Relaxed surfaces of ON2Sc3 (Immm)

Miller indices refer to the conventional cell with roughly a = 3.2 Å, b = 9.5 Å, c = 4.5 Å. A slab's termination, or an adsorbate's site, needn't be the most stable one. Unless it was free, the lattice is the bulk crystal's, which may come from another functional.

A (130) slab (10 N, 5 O and 15 Sc atoms), relaxed in r2SCAN:
30
Lattice="4.4726 0 0 -2.2363 6.7163 0 0 0 23.9364" pbc="T T F"
Sc 0 2.181 7.546
N 2.236 2.251 7.497
O 0 4.456 7.525
N 2.236 6.715 7.504
Sc 2.236 0.044 7.578
Sc 2.236 4.464 7.596
N 2.236 0.006 9.71
O 0 2.232 9.69
N 2.236 4.468 9.699
Sc 2.236 6.673 9.724
Sc 2.236 2.232 9.762
Sc 0 4.518 9.789
Sc 2.236 4.437 11.932
O 0 0 11.968
Sc 2.236 0 11.968
N 2.236 2.232 11.96
Sc 0 2.279 12.004
N 0 4.484 11.977
Sc 2.236 2.198 14.147
Sc 0 0.043 14.212
N 0 2.248 14.237
Sc 0 4.485 14.174
O 2.236 4.484 14.247
N 0 6.71 14.227
Sc 0 2.252 16.341
N 0 0.002 16.432
O 2.236 2.261 16.411
N 0 4.465 16.439
Sc 2.236 4.536 16.39
Sc 0 6.672 16.359

A (150) slab (28 N, 14 O and 42 Sc atoms), relaxed in r2SCAN:
84
Lattice="4.4726 0 0 0 18.4559 0 0 0 26.3059" pbc="T T F"
O 0 0.216 7.493
Sc 2.236 0.22 7.543
N 2.236 2.21 8.038
N 0 11.638 8.013
Sc 2.236 11.662 8.02
Sc 0 2.25 8.128
Sc 2.236 4.313 8.612
N 0 4.385 8.565
Sc 0 13.612 8.606
N 2.236 13.636 8.586
O 2.236 6.477 9.127
Sc 0 6.461 9.197
O 0 15.714 9.168
Sc 2.236 15.702 9.184
N 2.236 17.92 9.523
N 0 8.591 9.641
Sc 0 17.916 9.594
Sc 2.236 8.603 9.711
Sc 0 10.736 9.919
N 2.236 10.831 10.018
Sc 2.236 1.6 10.182
N 0 1.651 10.17
O 2.236 3.817 10.697
O 0 13.045 10.688
Sc 0 3.79 10.761
Sc 2.236 13.029 10.754
N 0 5.969 11.242
N 2.236 15.209 11.248
Sc 2.236 5.989 11.346
Sc 0 15.256 11.345
Sc 2.236 17.362 11.749
Sc 0 8.128 11.783
N 2.236 8.156 11.778
N 0 17.387 11.806
Sc 0 1.074 12.327
O 2.236 1.083 12.348
O 0 10.316 12.286
Sc 2.236 10.317 12.319
N 2.236 12.475 12.849
N 0 3.255 12.87
Sc 2.236 3.288 12.92
Sc 0 12.502 12.905
Sc 0 5.41 13.386
N 2.236 5.443 13.436
Sc 2.236 14.651 13.401
N 0 14.678 13.457
O 0 7.615 13.958
Sc 2.236 7.624 13.979
Sc 0 16.836 13.987
O 2.236 16.837 14.02
N 0 0.542 14.528
Sc 2.236 0.57 14.523
N 2.236 9.766 14.5
Sc 0 9.792 14.557
Sc 0 2.708 14.96
Sc 2.236 11.898 14.961
N 2.236 2.729 15.064
N 0 11.945 15.058
Sc 2.236 4.908 15.544
O 0 4.881 15.609
Sc 0 14.125 15.552
O 2.236 14.108 15.618
N 2.236 7.047 16.136
Sc 0 7.097 16.123
N 0 16.323 16.288
Sc 2.236 16.417 16.387
Sc 0 0.094 16.595
N 2.236 0.106 16.665
Sc 2.236 9.237 16.712
N 0 9.233 16.783
Sc 2.236 2.236 17.109
O 2.236 11.44 17.138
Sc 0 11.451 17.122
O 0 2.22 17.179
N 2.236 4.313 17.741
Sc 0 4.385 17.694
N 0 13.518 17.72
Sc 2.236 13.542 17.7
Sc 2.236 6.447 18.178
N 0 6.488 18.268
Sc 0 15.492 18.286
N 2.236 15.516 18.293
Sc 0 8.478 18.763
O 2.236 8.481 18.812
